Relaxed structures from a DFT study of gaseous ZrMeF2; name: difluoro(methyl)zirconium

They can include metastable forms and fragments. An ion may have rearranged or come apart. Learned potentials proposed many of the starting structures.

The neutral form of ZrMeF2 (1 C, 2 F, 3 H and 1 Zr atoms, doublet), relaxed in ωB97X-D3(BJ):
7
pbc="F F F"
Zr -0.134 -0.123 1.188
C 0.071 -0.038 -1.016
H -0.525 0.756 -1.479
H 1.106 0.07 -1.357
H -0.303 -0.995 -1.413
F -1.707 0.703 1.905
F 1.493 -0.373 2.171

The cation of ZrMeF2 (1 C, 2 F, 3 H and 1 Zr atoms, charge +1, singlet), relaxed in ωB97X-D3(BJ):
7
pbc="F F F"
Zr -0.142 -0.231 1.24
C -0.342 0.073 -0.855
H -1.049 0.886 -1.065
H -0.682 -0.848 -1.347
H 0.626 0.349 -1.293
F 0.501 1.368 1.906
F 1.088 -1.598 1.415

The anion of ZrMeF2 (1 C, 2 F, 3 H and 1 Zr atoms, charge -1, singlet), relaxed in ωB97X-D3(BJ):
7
pbc="F F F"
Zr -0.078 0.078 1.193
C 0.045 -0.045 -1.058
H -0.846 0.313 -1.588
H 0.899 0.58 -1.37
H 0.241 -1.078 -1.381
F -1.562 1.046 2.026
F 1.302 -0.894 2.179
